Relaxed structures: Cmc21 Si2N2O(100) on R-3m RbLuSe2(10-14)

4 cells of Si2N2O(100) on 3 of RbLuSe2(10-14), with [001] along [3-2-1-1]; the film is strained by +4.0% and +2.6% in the plane and −1.4% along its normal. The learned potential PET-MAD placed the film on the substrate, for up to three pairs of terminations. DFT then relaxed up to 6 Å on each side of the interface, with the rest of the substrate held and the rest of the film rigid, and the same atoms of each slab alone.

The interface (18 Lu, 80 N, 40 O, 18 Rb, 36 Se and 80 Si atoms), relaxed in r2SCAN+rVV10:
272
Lattice="4.111 9.2073 0 -12.3329 0 0 0 0 53.76" pbc="T T F"
Se -8.219 2.718 7.024
Se -4.108 2.718 7.024
Se 0.003 2.718 7.024
Rb -6.159 9.156 7.006
Rb -2.048 9.156 7.006
Rb 2.063 9.156 7.006
Lu -10.277 4.482 7.544
Lu -6.166 4.482 7.544
Lu -2.055 4.482 7.544
Se -8.22 6.46 7.496
Se -4.109 6.46 7.496
Se 0.002 6.46 7.496
Se -10.276 4.546 10.235
Se -6.165 4.546 10.235
Se -2.054 4.546 10.235
Rb -8.22 1.831 10.294
Rb -4.109 1.831 10.294
Rb 0.002 1.831 10.294
Lu -8.223 6.516 10.32
Lu -4.112 6.516 10.32
Lu -0.001 6.516 10.32
Se -6.167 8.411 10.536
Se -2.056 8.411 10.536
Se 2.055 8.411 10.536
Se -8.222 6.386 13.165
Se -4.111 6.386 13.165
Se 0 6.386 13.165
Rb -10.277 3.701 13.396
Rb -6.166 3.701 13.396
Rb -2.055 3.701 13.396
Lu -6.166 8.305 13.396
Lu -2.055 8.305 13.396
Lu 2.055 8.305 13.396
Se -8.222 1.016 13.626
Se -4.111 1.016 13.626
Se 0 1.016 13.626
Se -6.166 8.222 16.216
Se -2.055 8.222 16.216
Se 2.055 8.222 16.216
Lu -8.222 0.933 16.446
Lu -4.111 0.933 16.446
Lu 0 0.933 16.446
Rb -8.222 5.536 16.446
Rb -4.111 5.536 16.446
Rb 0 5.536 16.446
Se -10.277 2.851 16.677
Se -6.166 2.851 16.677
Se -2.055 2.851 16.677
Se -4.07 0.816 19.228
Se -8.3 0.844 19.265
Se 0.034 0.835 19.276
Lu -1.981 2.716 19.417
Lu -6.209 2.662 19.465
Rb -2.096 7.399 19.47
Lu -10.306 2.802 19.57
Se -4.167 4.606 19.591
Rb -6.153 7.392 19.577
Rb 2.108 7.398 19.563
Se 0.016 4.749 19.774
Se -8.188 4.671 20.105
Se -6.08 2.254 22.148
Se -1.964 2.504 22.196
Lu -3.936 4.212 22.211
Se -10.528 2.637 22.37
Se -2.375 6.414 22.585
Rb 0.027 8.927 22.592
Lu -0.263 4.593 22.697
Lu -8.15 3.854 22.92
Rb -4.381 9.131 22.998
Rb -0.156 0.021 23.543
Se 2.167 6.274 23.954
Se -5.65 5.032 24.11
O -2.772 0.622 24.662
O -8.249 2.853 24.722
O -0.743 4.75 24.7
O -6.159 8.004 24.779
Si -2.878 0.411 26.186
Si -5.574 4.442 26.247
Si 1.711 6.612 26.171
Si -6.024 7.41 26.214
Si -8.009 2.751 26.271
Si -0.767 4.96 26.253
N 0.673 7.984 26.645
N -6.31 2.887 26.707
N -1.162 0.55 26.819
N -8.591 1.116 26.802
N 0.885 5.185 26.796
N -6.534 5.798 26.808
N -4.263 7.463 26.771
Si -3.523 8.951 26.819
Si -0.457 2.052 26.86
N -1.409 3.404 26.878
N -3.987 4.556 27.019
N -1.682 6.273 27.023
N -3.756 1.676 27.099
N -11.146 2.281 27.102
N -8.866 4.011 27.142
N -9.117 6.869 27.069
N -1.885 9.161 27.082
N -6.842 8.597 27.272
Si -10.168 0.885 27.546
Si -5.434 1.606 27.49
Si -3.027 3.195 27.503
Si -10.548 3.927 27.517
Si -8.074 5.535 27.511
Si -3.368 6.12 27.474
Si -0.824 7.74 27.464
Si -8.534 8.418 27.559
O -9.846 1.014 29.124
O -5.662 1.779 29.095
O -2.749 3.254 29.103
O 1.538 4.071 29.111
O -7.847 5.578 29.118
O -3.541 6.364 29.083
O -0.647 7.83 29.085
O 3.536 8.711 29.131
Si -10.184 0.866 30.698
Si -5.501 1.527 30.697
Si -2.99 3.168 30.698
Si 1.693 3.829 30.697
Si -8.128 5.47 30.698
Si -3.446 6.13 30.697
Si -0.934 7.771 30.698
Si 3.748 8.432 30.697
N -3.794 1.657 31.079
N -11.221 2.22 31.088
N -8.933 3.959 31.079
N -4.027 4.521 31.088
N -1.739 6.261 31.079
N -9.166 6.823 31.088
N -6.877 8.562 31.079
N -1.972 9.125 31.088
N -1.228 0.504 31.513
N -8.652 1.069 31.501
N -6.366 2.806 31.513
N -1.458 3.371 31.501
N 0.828 5.108 31.513
N -6.596 5.673 31.501
N -4.311 7.41 31.513
N 0.598 7.974 31.501
Si -2.933 0.375 31.892
Si -0.421 2.015 31.891
Si -8.072 2.677 31.892
Si -5.56 4.317 31.891
Si -0.878 4.979 31.892
Si 1.634 6.619 31.891
Si -6.016 7.281 31.892
Si -3.504 8.921 31.891
O -3.115 0.652 33.482
O -0.111 2.082 33.483
O -8.254 2.954 33.482
O -5.25 4.384 33.483
O -1.059 5.256 33.482
O 1.944 6.686 33.483
O -6.198 7.557 33.482
O -3.195 8.987 33.483
Si -2.932 0.376 35.073
Si -0.42 2.017 35.074
Si -8.071 2.678 35.073
Si -5.559 4.319 35.074
Si -0.876 4.979 35.073
Si 1.635 6.621 35.074
Si -6.015 7.281 35.073
Si -3.503 8.922 35.074
N -1.225 0.506 35.455
N -8.652 1.069 35.464
N -6.364 2.808 35.455
N -1.458 3.371 35.464
N 0.831 5.11 35.455
N -6.596 5.672 35.464
N -4.308 7.412 35.455
N 0.598 7.974 35.464
N -3.797 1.655 35.889
N -11.221 2.22 35.877
N -8.936 3.957 35.889
N -4.027 4.522 35.877
N -1.741 6.259 35.889
N -9.166 6.824 35.877
N -6.88 8.561 35.889
N -1.971 9.125 35.877
Si -10.185 0.865 36.267
Si -5.502 1.526 36.269
Si -2.991 3.166 36.267
Si 1.692 3.828 36.269
Si -8.129 5.468 36.267
Si -3.447 6.13 36.269
Si -0.935 7.77 36.267
Si 3.747 8.431 36.269
O -9.875 0.931 37.859
O -5.684 1.803 37.858
O -2.681 3.233 37.859
O 1.51 4.105 37.858
O -7.819 5.535 37.859
O -3.629 6.407 37.858
O -0.625 7.836 37.859
O 3.566 8.708 37.858
Si -5.501 1.527 39.449
Si 1.693 3.829 39.449
Si -3.446 6.13 39.449
Si 3.748 8.432 39.449
Si -10.184 0.866 39.45
Si -2.99 3.168 39.45
Si -8.128 5.47 39.45
Si -0.934 7.771 39.45
N -3.794 1.657 39.831
N -11.221 2.22 39.84
N -8.933 3.959 39.831
N -4.027 4.521 39.84
N -1.739 6.261 39.831
N -9.166 6.823 39.84
N -6.877 8.562 39.831
N -1.972 9.125 39.84
N -1.228 0.504 40.265
N -8.652 1.069 40.253
N -6.366 2.806 40.265
N -1.458 3.371 40.253
N 0.828 5.108 40.265
N -6.596 5.673 40.253
N -4.311 7.41 40.265
N 0.598 7.974 40.253
Si -2.933 0.375 40.645
Si -0.421 2.015 40.644
Si -8.072 2.677 40.645
Si -5.56 4.317 40.644
Si -0.878 4.979 40.645
Si 1.634 6.619 40.644
Si -6.016 7.281 40.645
Si -3.504 8.921 40.644
O -3.052 0.652 42.238
O -0.153 2.066 42.241
O -8.19 2.954 42.238
O -5.292 4.367 42.241
O -0.996 5.256 42.238
O 1.902 6.669 42.241
O -6.135 7.558 42.238
O -3.237 8.971 42.241
Si -2.952 0.405 43.841
Si -0.463 2.11 43.834
Si -8.091 2.707 43.841
Si -5.602 4.412 43.834
Si -0.896 5.009 43.841
Si 1.592 6.714 43.834
Si -6.035 7.31 43.841
Si -3.547 9.016 43.834
N -8.681 1.131 44.208
N -1.487 3.433 44.208
N -6.625 5.735 44.208
N 0.569 8.036 44.208
N -1.243 0.583 44.266
N -6.382 2.885 44.266
N 0.812 5.187 44.266
N -4.326 7.488 44.266
N -6.087 0.005 44.556
Si -5.446 1.537 44.609
N -3.798 1.733 44.576
N -11.226 2.307 44.556
Si -10.585 3.839 44.609
N -8.936 4.035 44.576
N -4.032 4.609 44.556
Si -3.39 6.141 44.609
N -1.742 6.337 44.576
N -9.17 6.911 44.556
Si -8.529 8.443 44.609
N -6.881 8.639 44.576
Si -10.157 0.948 45.214
Si -2.963 3.25 45.214
Si -8.101 5.552 45.214
Si -0.907 7.854 45.214
O -10.006 1.007 46.726
O -2.811 3.309 46.726
O -7.95 5.611 46.726
O -0.756 7.912 46.726

The strained slab of Cmc21 Si2N2O(100) alone (80 N, 40 O and 80 Si atoms), relaxed in r2SCAN+rVV10:
200
Lattice="4.111 9.2073 0 -12.3329 0 0 0 0 35.84" pbc="T T F"
O -2.966 0.62 6.884
O -8.098 2.931 6.885
O -0.907 5.234 6.878
O -6.05 7.527 6.878
Si -2.897 0.449 8.389
Si -8.033 2.752 8.388
Si -0.84 5.056 8.383
Si -5.981 7.357 8.383
N -1.173 0.558 9.037
N -8.601 1.116 9.024
Si -0.459 2.058 8.972
N -6.309 2.86 9.038
N -1.405 3.421 9.023
Si -5.597 4.361 8.973
N 0.881 5.159 9.041
N -6.545 5.724 9.024
Si 1.595 6.66 8.975
N -4.259 7.463 9.039
N 0.648 8.022 9.025
Si -3.542 8.962 8.974
N -11.16 2.263 9.319
N -3.965 4.565 9.321
N -9.105 6.868 9.321
N -1.91 9.167 9.319
N -3.739 1.678 9.406
N -8.877 3.979 9.405
N -1.685 6.28 9.403
N -6.822 8.583 9.404
Si -10.158 0.872 9.755
Si -5.412 1.559 9.761
Si -2.961 3.175 9.754
Si -10.549 3.862 9.762
Si -8.102 5.476 9.754
Si -3.357 6.166 9.762
Si -0.908 7.775 9.754
Si -8.495 8.467 9.762
O -9.901 0.982 11.357
O -5.668 1.766 11.354
O -2.708 3.284 11.356
O 1.525 4.069 11.355
O -7.847 5.587 11.356
O -3.615 6.371 11.355
O -0.652 7.887 11.356
O 3.581 8.672 11.355
Si -10.189 0.867 12.948
Si -5.506 1.528 12.947
Si -2.995 3.169 12.948
Si 1.688 3.83 12.947
Si -8.133 5.471 12.948
Si -3.451 6.132 12.947
Si -0.939 7.773 12.948
Si 3.743 8.433 12.947
N -3.799 1.658 13.329
N -11.226 2.221 13.338
N -8.938 3.96 13.329
N -4.032 4.523 13.338
N -1.744 6.262 13.329
N -9.171 6.825 13.338
N -6.882 8.564 13.329
N -1.977 9.126 13.338
N -1.232 0.505 13.763
N -8.657 1.07 13.751
N -6.371 2.807 13.763
N -1.463 3.372 13.751
N 0.823 5.109 13.763
N -6.601 5.674 13.751
N -4.316 7.411 13.763
N 0.593 7.976 13.751
Si -2.938 0.376 14.143
Si -0.426 2.017 14.142
Si -8.077 2.678 14.143
Si -5.565 4.318 14.142
Si -0.883 4.98 14.143
Si 1.629 6.62 14.142
Si -6.021 7.282 14.143
Si -3.509 8.922 14.142
O -3.12 0.653 15.732
O -0.116 2.083 15.734
O -8.258 2.955 15.732
O -5.255 4.385 15.734
O -1.064 5.257 15.732
O 1.939 6.687 15.734
O -6.203 7.559 15.732
O -3.2 8.989 15.734
Si -2.937 0.377 17.323
Si -0.425 2.018 17.325
Si -8.076 2.679 17.323
Si -5.564 4.32 17.325
Si -0.881 4.981 17.323
Si 1.63 6.622 17.325
Si -6.02 7.282 17.323
Si -3.508 8.924 17.325
N -1.23 0.507 17.705
N -8.657 1.07 17.714
N -6.369 2.809 17.705
N -1.463 3.372 17.714
N 0.826 5.111 17.705
N -6.601 5.674 17.714
N -4.313 7.413 17.705
N 0.593 7.976 17.714
N -3.802 1.656 18.14
N -11.226 2.221 18.128
N -8.941 3.958 18.14
N -4.032 4.523 18.128
N -1.746 6.26 18.14
N -9.171 6.825 18.128
N -6.885 8.562 18.14
N -1.976 9.127 18.128
Si -10.19 0.866 18.518
Si -5.507 1.527 18.519
Si -2.996 3.167 18.518
Si 1.687 3.829 18.519
Si -8.134 5.469 18.518
Si -3.452 6.131 18.519
Si -0.94 7.771 18.518
Si 3.742 8.433 18.519
O -9.88 0.932 20.11
O -5.689 1.804 20.108
O -2.686 3.234 20.11
O 1.505 4.106 20.108
O -7.824 5.536 20.11
O -3.634 6.408 20.108
O -0.63 7.838 20.11
O 3.56 8.71 20.108
Si -10.189 0.867 21.701
Si -5.506 1.528 21.7
Si -2.995 3.169 21.701
Si 1.688 3.83 21.7
Si -8.133 5.471 21.701
Si -3.451 6.132 21.7
Si -0.939 7.773 21.701
Si 3.743 8.433 21.7
N -3.799 1.658 22.081
N -11.226 2.221 22.09
N -8.938 3.96 22.081
N -4.032 4.523 22.09
N -1.744 6.262 22.081
N -9.171 6.825 22.09
N -6.882 8.564 22.081
N -1.977 9.126 22.09
N -1.232 0.505 22.516
N -8.657 1.07 22.504
N -6.371 2.807 22.516
N -1.463 3.372 22.504
N 0.823 5.109 22.516
N -6.601 5.674 22.504
N -4.316 7.411 22.516
N 0.593 7.976 22.504
Si -2.938 0.376 22.895
Si -0.426 2.017 22.894
Si -8.077 2.678 22.895
Si -5.565 4.318 22.894
Si -0.883 4.98 22.895
Si 1.629 6.62 22.894
Si -6.021 7.282 22.895
Si -3.509 8.922 22.894
O -3.057 0.653 24.488
O -0.158 2.067 24.491
O -8.195 2.955 24.488
O -5.297 4.369 24.491
O -1.001 5.257 24.488
O 1.897 6.671 24.491
O -6.14 7.559 24.488
O -3.242 8.972 24.491
Si -2.957 0.406 26.092
Si -0.468 2.112 26.085
Si -8.095 2.708 26.092
Si -5.607 4.413 26.085
Si -0.901 5.01 26.092
Si 1.587 6.715 26.085
Si -6.04 7.312 26.092
Si -3.552 9.017 26.085
N -1.248 0.584 26.517
N -8.686 1.132 26.459
N -6.387 2.886 26.517
N -1.492 3.434 26.459
N 0.807 5.188 26.517
N -6.63 5.736 26.459
N -4.331 7.49 26.517
N 0.564 8.038 26.459
N -6.092 0.006 26.806
N -3.803 1.734 26.827
N -11.231 2.308 26.806
N -8.941 4.036 26.827
N -4.037 4.61 26.806
N -1.747 6.338 26.827
N -9.175 6.912 26.806
N -6.886 8.64 26.827
Si -5.451 1.538 26.859
Si -10.59 3.84 26.859
Si -3.395 6.142 26.859
Si -8.534 8.444 26.859
Si -10.162 0.949 27.465
Si -2.968 3.251 27.465
Si -8.106 5.553 27.465
Si -0.912 7.855 27.465
O -10.011 1.008 28.976
O -2.817 3.31 28.976
O -7.955 5.612 28.976
O -0.761 7.913 28.976
